Relaxed structures from a DFT study of TiCl4 adsorbed on bare rutile TiO2(110)

They can include metastable forms and reference structures, such as a clean host or a free molecule. Learned potentials proposed many of the starting structures, and made any amorphous part.

A slab (Cl4H12O78Ti37), relaxed in r2SCAN+rVV10 with the first 54 atoms held:
131
Lattice="10.9719 0 0 3.3121 10.4601 0 0 0 31" pbc="T T F"
H 0.693 0.504 5
H 3.074 2.247 5
H 5.455 3.991 5
H 7.835 5.734 5
H 10.216 7.477 5
H 12.597 9.221 5
H 6.201 1.511 5.433
O 2.484 1.582 5.391
O 4.865 3.325 5.391
H 8.581 3.255 5.433
H 10.962 4.998 5.433
O 7.245 5.068 5.391
H 2.371 6.741 5.433
O 9.626 6.812 5.391
H 4.751 8.485 5.433
O 12.007 8.555 5.391
H 7.132 10.228 5.433
O 3.415 10.299 5.391
O 6.676 0.872 6.001
O 9.057 2.615 6.001
O 11.438 4.358 6.001
O 2.846 6.102 6.001
O 5.227 7.845 6.001
O 7.608 9.588 6.001
Ti 0 0 7.27
Ti 5.486 0 7.27
O 9.032 0.152 7.27
O 4.321 1.591 7.27
Ti 2.381 1.743 7.27
Ti 7.867 1.743 7.27
O 11.413 1.895 7.27
O 6.701 3.335 7.27
Ti 4.761 3.487 7.27
Ti 10.247 3.487 7.27
O 2.821 3.639 7.27
O 9.082 5.078 7.27
Ti 1.656 5.23 7.27
Ti 7.142 5.23 7.27
O 5.202 5.382 7.27
O 11.463 6.821 7.27
Ti 4.037 6.973 7.27
Ti 9.523 6.973 7.27
O 7.583 7.125 7.27
O 2.871 8.565 7.27
Ti 6.417 8.717 7.27
Ti 11.903 8.717 7.27
O 9.963 8.869 7.27
O 5.252 10.308 7.27
O 6.676 0.872 8.538
O 9.057 2.615 8.538
O 11.438 4.358 8.538
O 2.846 6.102 8.538
O 5.227 7.845 8.538
O 7.608 9.588 8.538
O 2.397 1.728 9.314
O 4.777 3.471 9.305
O 7.163 5.22 9.305
O 9.541 6.961 9.305
O 11.928 8.708 9.305
O 3.336 10.451 9.314
Ti 1.228 0.837 10.492
Ti 3.6 2.575 10.473
Ti 5.984 4.323 10.458
O 4.813 5.922 10.549
Ti 8.37 6.067 10.468
Ti 10.754 7.813 10.458
O 9.575 9.41 10.549
Ti 13.138 9.562 10.473
O 8.644 0.694 10.554
O 4.739 1.029 10.565
O 11.023 2.437 10.556
O 7.12 2.773 10.558
O 2.432 4.18 10.554
O 9.5 4.518 10.559
O 11.881 6.26 10.558
O 7.194 7.666 10.55
O 3.291 8.004 10.566
O 5.671 9.745 10.57
Ti 6.705 0.843 10.684
Ti 9.085 2.586 10.682
Ti 11.468 4.328 10.682
Ti 2.875 6.072 10.684
Ti 5.256 7.815 10.686
Ti 7.639 9.556 10.686
O 4.783 3.484 11.835
O 7.156 5.223 11.843
O 9.537 6.967 11.843
O 11.912 8.705 11.836
O 2.396 1.739 11.858
O 3.324 10.453 11.859
O 6.696 0.856 12.527
O 9.073 2.606 12.527
O 11.451 4.348 12.527
O 2.865 6.086 12.527
O 5.252 7.82 12.529
O 7.634 9.564 12.53
Ti 4.78 3.477 13.627
Ti 7.157 5.221 13.636
Ti 9.539 6.964 13.637
Ti 11.918 8.704 13.627
Ti 2.4 1.735 13.67
Ti 3.327 10.447 13.67
O 9.062 0.094 13.935
O 4.325 1.625 13.932
O 2.879 3.602 13.932
O 2.849 8.578 13.931
O 5.244 10.331 13.932
Ti 7.882 1.732 14.01
O 11.457 1.845 13.957
O 6.695 3.366 13.96
Ti 10.26 3.481 14
O 9.07 5.107 13.966
Ti 1.673 5.221 14.01
O 5.253 5.332 13.968
O 11.445 6.845 13.96
Ti 4.055 6.959 14.011
O 7.63 7.073 13.973
Ti 6.435 8.704 14.011
O 10.006 8.814 13.968
Ti 8.817 10.447 14.011
O 6.693 0.862 15.078
O 9.085 2.592 15.075
O 11.462 4.333 15.075
O 2.862 6.09 15.078
O 5.235 7.845 15.078
O 7.616 9.589 15.078
Cl 2.67 1.883 16.602
Cl 14.096 10.218 16.605
Ti 0.864 1.329 17.718
Cl 10.569 3.032 18.061
Cl 1.473 0.518 19.627

A slab (Cl4H12O78Ti37), relaxed in r2SCAN+rVV10 with the first 54 atoms held:
131
Lattice="10.9719 0 0 3.3121 10.4601 0 0 0 31" pbc="T T F"
H 0.693 0.504 5
H 3.074 2.247 5
H 5.455 3.991 5
H 7.835 5.734 5
H 10.216 7.477 5
H 12.597 9.221 5
H 6.201 1.511 5.433
O 2.484 1.582 5.391
O 4.865 3.325 5.391
H 8.581 3.255 5.433
H 10.962 4.998 5.433
O 7.245 5.068 5.391
H 2.371 6.741 5.433
O 9.626 6.812 5.391
H 4.751 8.485 5.433
O 12.007 8.555 5.391
H 7.132 10.228 5.433
O 3.415 10.299 5.391
O 6.676 0.872 6.001
O 9.057 2.615 6.001
O 11.438 4.358 6.001
O 2.846 6.102 6.001
O 5.227 7.845 6.001
O 7.608 9.588 6.001
Ti 0 0 7.27
Ti 5.486 0 7.27
O 9.032 0.152 7.27
O 4.321 1.591 7.27
Ti 2.381 1.743 7.27
Ti 7.867 1.743 7.27
O 11.413 1.895 7.27
O 6.701 3.335 7.27
Ti 4.761 3.487 7.27
Ti 10.247 3.487 7.27
O 2.821 3.639 7.27
O 9.082 5.078 7.27
Ti 1.656 5.23 7.27
Ti 7.142 5.23 7.27
O 5.202 5.382 7.27
O 11.463 6.821 7.27
Ti 4.037 6.973 7.27
Ti 9.523 6.973 7.27
O 7.583 7.125 7.27
O 2.871 8.565 7.27
Ti 6.417 8.717 7.27
Ti 11.903 8.717 7.27
O 9.963 8.869 7.27
O 5.252 10.308 7.27
O 6.676 0.872 8.538
O 9.057 2.615 8.538
O 11.438 4.358 8.538
O 2.846 6.102 8.538
O 5.227 7.845 8.538
O 7.608 9.588 8.538
O 2.407 1.739 9.295
O 4.782 3.475 9.313
O 7.154 5.214 9.295
O 9.555 6.976 9.295
O 11.92 8.71 9.313
O 3.316 10.441 9.296
Ti 1.176 0.844 10.404
Ti 8.379 6.119 10.404
O 11.023 2.448 10.535
Ti 3.595 2.603 10.491
O 2.428 4.182 10.542
Ti 5.974 4.341 10.491
O 9.512 4.518 10.541
O 4.814 5.929 10.542
O 7.184 7.672 10.535
O 5.667 9.736 10.541
O 8.639 0.713 10.563
O 4.737 1.029 10.564
O 7.123 2.776 10.563
Ti 11.442 4.354 10.57
O 11.885 6.245 10.555
Ti 5.239 7.843 10.571
Ti 10.788 7.885 10.577
O 3.304 7.997 10.555
O 9.558 9.42 10.562
Ti 13.05 9.538 10.577
Ti 6.691 0.861 10.683
Ti 9.072 2.602 10.684
Ti 2.865 6.085 10.678
Ti 7.623 9.579 10.683
O 0.029 0.007 11.828
O 2.389 1.723 11.826
O 7.172 5.226 11.826
O 9.521 6.958 11.828
O 11.918 8.711 11.844
O 4.775 3.482 11.863
O 6.684 0.872 12.534
O 9.081 2.621 12.535
O 11.452 4.348 12.507
O 2.865 6.088 12.53
O 5.243 7.836 12.507
O 7.606 9.575 12.535
Ti 2.393 1.723 13.611
Ti 7.17 5.22 13.611
Ti 9.543 6.975 13.617
Ti 3.318 10.45 13.617
Ti 4.761 3.5 13.701
Ti 12.524 5.153 13.82
Ti 4.153 7.056 13.821
O 9.09 0.125 13.925
O 4.296 1.622 13.941
O 11.45 1.844 13.946
O 6.691 3.376 13.941
O 2.833 3.604 13.886
O 9.073 5.107 13.947
O 5.244 5.37 13.886
O 11.46 6.822 13.902
O 7.632 7.083 13.947
O 2.884 8.577 13.902
O 9.984 8.814 13.925
O 5.24 10.334 13.948
Ti 5.507 0.008 14.005
Ti 7.865 1.734 14.005
Ti 10.224 3.446 14.012
Ti 6.475 8.736 14.011
Ti 11.917 8.711 14.128
O 11.469 4.354 15.027
O 5.234 7.822 15.027
O 6.691 0.864 15.077
O 9.059 2.601 15.087
O 7.632 9.591 15.086
O 2.9 6.04 15.184
Cl 11.95 8.667 16.352
Cl 4.63 3.677 16.491
Ti 3.305 5.488 16.812
Cl 1.558 4.893 17.957
Cl 4.405 6.972 17.956

A slab (Cl4H12O78Ti37), relaxed in r2SCAN+rVV10 with the first 54 atoms held:
131
Lattice="10.9719 0 0 3.3121 10.4601 0 0 0 31" pbc="T T F"
H 0.693 0.504 5
H 3.074 2.247 5
H 5.455 3.991 5
H 7.835 5.734 5
H 10.216 7.477 5
H 12.597 9.221 5
H 6.201 1.511 5.433
O 2.484 1.582 5.391
O 4.865 3.325 5.391
H 8.581 3.255 5.433
H 10.962 4.998 5.433
O 7.245 5.068 5.391
H 2.371 6.741 5.433
O 9.626 6.812 5.391
H 4.751 8.485 5.433
O 12.007 8.555 5.391
H 7.132 10.228 5.433
O 3.415 10.299 5.391
O 6.676 0.872 6.001
O 9.057 2.615 6.001
O 11.438 4.358 6.001
O 2.846 6.102 6.001
O 5.227 7.845 6.001
O 7.608 9.588 6.001
Ti 0 0 7.27
Ti 5.486 0 7.27
O 9.032 0.152 7.27
O 4.321 1.591 7.27
Ti 2.381 1.743 7.27
Ti 7.867 1.743 7.27
O 11.413 1.895 7.27
O 6.701 3.335 7.27
Ti 4.761 3.487 7.27
Ti 10.247 3.487 7.27
O 2.821 3.639 7.27
O 9.082 5.078 7.27
Ti 1.656 5.23 7.27
Ti 7.142 5.23 7.27
O 5.202 5.382 7.27
O 11.463 6.821 7.27
Ti 4.037 6.973 7.27
Ti 9.523 6.973 7.27
O 7.583 7.125 7.27
O 2.871 8.565 7.27
Ti 6.417 8.717 7.27
Ti 11.903 8.717 7.27
O 9.963 8.869 7.27
O 5.252 10.308 7.27
O 6.676 0.872 8.538
O 9.057 2.615 8.538
O 11.438 4.358 8.538
O 2.846 6.102 8.538
O 5.227 7.845 8.538
O 7.608 9.588 8.538
O 2.393 1.728 9.296
O 4.794 3.489 9.296
O 7.159 5.224 9.313
O 9.526 6.954 9.296
O 11.93 8.712 9.295
O 3.333 10.448 9.313
Ti 3.616 2.636 10.404
Ti 10.699 7.817 10.404
O 8.639 0.694 10.541
Ti 1.213 0.855 10.491
O 4.752 1.031 10.541
O 11.024 2.442 10.542
O 2.423 4.185 10.535
O 11.877 6.249 10.54
O 9.574 9.422 10.535
Ti 13.116 9.579 10.491
Ti 6.678 0.869 10.569
O 7.124 2.759 10.554
Ti 6.028 4.399 10.576
Ti 11.449 4.357 10.57
O 9.515 4.509 10.554
O 4.797 5.933 10.562
Ti 8.286 6.055 10.577
O 7.19 7.686 10.562
O 3.288 8.001 10.564
O 5.674 9.749 10.563
Ti 9.076 2.6 10.676
Ti 2.862 6.094 10.683
Ti 5.24 7.836 10.683
Ti 7.624 9.576 10.683
O 2.411 1.738 11.826
O 4.76 3.47 11.828
O 7.157 5.223 11.845
O 9.552 6.98 11.828
O 11.912 8.695 11.826
O 3.326 10.454 11.863
O 6.691 0.861 12.507
O 9.076 2.6 12.529
O 11.454 4.349 12.507
O 2.844 6.088 12.535
O 5.235 7.845 12.534
O 7.632 9.594 12.535
Ti 2.409 1.733 13.612
Ti 4.782 3.487 13.617
Ti 9.528 6.963 13.617
Ti 11.917 8.695 13.611
Ti 10.971 0.014 13.701
Ti 7.764 1.666 13.819
Ti 10.363 3.57 13.82
O 9.044 0.116 13.885
O 4.313 1.62 13.948
O 11.455 1.882 13.886
O 6.698 3.334 13.901
O 2.871 3.595 13.946
O 9.096 5.089 13.901
O 5.224 5.326 13.927
O 11.45 6.846 13.949
O 7.641 7.096 13.927
O 2.848 8.594 13.942
O 10.002 8.817 13.946
O 5.243 10.348 13.942
Ti 1.714 5.248 14.011
Ti 4.058 6.981 14.005
Ti 6.416 8.707 14.005
Ti 8.775 10.42 14.011
Ti 7.157 5.222 14.129
O 6.709 0.866 15.027
O 11.444 4.334 15.027
O 2.871 6.103 15.086
O 5.242 7.836 15.077
O 7.611 9.574 15.086
O 9.112 2.552 15.183
Cl 7.198 5.167 16.353
Cl 10.842 0.19 16.49
Ti 9.516 2 16.812
Cl 7.77 1.398 17.955
Cl 10.617 3.483 17.955

A slab (Cl4H12O78Ti37), relaxed in r2SCAN+rVV10 with the first 54 atoms held:
131
Lattice="10.9719 0 0 3.3121 10.4601 0 0 0 31" pbc="T T F"
H 0.693 0.504 5
H 3.074 2.247 5
H 5.455 3.991 5
H 7.835 5.734 5
H 10.216 7.477 5
H 12.597 9.221 5
H 6.201 1.511 5.433
O 2.484 1.582 5.391
O 4.865 3.325 5.391
H 8.581 3.255 5.433
H 10.962 4.998 5.433
O 7.245 5.068 5.391
H 2.371 6.741 5.433
O 9.626 6.812 5.391
H 4.751 8.485 5.433
O 12.007 8.555 5.391
H 7.132 10.228 5.433
O 3.415 10.299 5.391
O 6.676 0.872 6.001
O 9.057 2.615 6.001
O 11.438 4.358 6.001
O 2.846 6.102 6.001
O 5.227 7.845 6.001
O 7.608 9.588 6.001
Ti 0 0 7.27
Ti 5.486 0 7.27
O 9.032 0.152 7.27
O 4.321 1.591 7.27
Ti 2.381 1.743 7.27
Ti 7.867 1.743 7.27
O 11.413 1.895 7.27
O 6.701 3.335 7.27
Ti 4.761 3.487 7.27
Ti 10.247 3.487 7.27
O 2.821 3.639 7.27
O 9.082 5.078 7.27
Ti 1.656 5.23 7.27
Ti 7.142 5.23 7.27
O 5.202 5.382 7.27
O 11.463 6.821 7.27
Ti 4.037 6.973 7.27
Ti 9.523 6.973 7.27
O 7.583 7.125 7.27
O 2.871 8.565 7.27
Ti 6.417 8.717 7.27
Ti 11.903 8.717 7.27
O 9.963 8.869 7.27
O 5.252 10.308 7.27
O 6.676 0.872 8.538
O 9.057 2.615 8.538
O 11.438 4.358 8.538
O 2.846 6.102 8.538
O 5.227 7.845 8.538
O 7.608 9.588 8.538
O 0.045 0.001 9.316
O 2.383 1.713 9.316
O 4.768 3.46 9.286
O 7.165 5.221 9.288
O 9.54 6.96 9.288
O 11.943 8.714 9.285
Ti 5.921 4.332 10.416
Ti 10.764 7.878 10.416
O 8.635 0.712 10.522
Ti 3.506 2.525 10.507
Ti 9.063 2.577 10.534
O 7.131 2.769 10.532
O 2.417 4.194 10.522
Ti 11.48 4.348 10.534
O 9.504 4.513 10.545
O 4.795 5.92 10.534
Ti 8.364 6.076 10.468
O 11.882 6.249 10.531
O 7.195 7.666 10.539
O 9.584 9.427 10.534
Ti 13.216 9.633 10.506
O 4.761 1.017 10.569
O 11.008 2.46 10.566
O 3.296 7.98 10.568
O 5.69 9.722 10.595
Ti 1.224 0.843 10.723
Ti 6.682 0.869 10.65
Ti 2.857 6.102 10.651
Ti 5.256 7.825 10.671
Ti 7.628 9.562 10.671
O 4.794 3.501 11.813
O 7.141 5.223 11.817
O 9.543 6.982 11.817
O 11.894 8.7 11.812
O 2.421 1.749 11.86
O 3.309 10.433 11.86
O 6.733 0.885 12.544
O 9.042 2.568 12.497
O 11.497 4.366 12.497
O 2.827 6.06 12.544
O 5.258 7.787 12.532
O 7.665 9.549 12.532
Ti 10.344 3.367 13.507
Ti 4.762 3.49 13.594
Ti 7.191 5.198 13.607
Ti 9.551 6.927 13.607
Ti 11.913 8.725 13.593
O 11.448 1.859 13.841
O 9.11 5.053 13.762
O 9.034 0.109 13.889
O 4.375 1.625 13.852
O 2.874 3.633 13.89
O 5.257 5.333 13.942
O 2.835 8.532 13.852
O 10.006 8.81 13.942
O 5.26 10.31 13.885
Ti 7.795 1.678 13.964
O 6.716 3.354 13.951
Ti 1.751 5.286 13.965
O 11.451 6.822 13.952
Ti 4.106 6.963 13.993
O 7.646 7.051 13.954
Ti 6.447 8.689 13.99
Ti 8.799 10.399 13.993
Ti 2.459 1.707 14.054
Ti 3.336 10.384 14.054
O 6.702 0.857 15.078
O 9.157 2.73 15.119
O 11.307 4.307 15.12
O 2.863 6.082 15.078
O 5.242 7.841 15.068
O 7.618 9.581 15.068
Cl 2.559 1.813 16.267
Ti 9.992 3.844 16.262
Cl 14.177 10.319 16.266
Cl 8.698 5.591 16.788
Cl 10.667 2.918 18.116
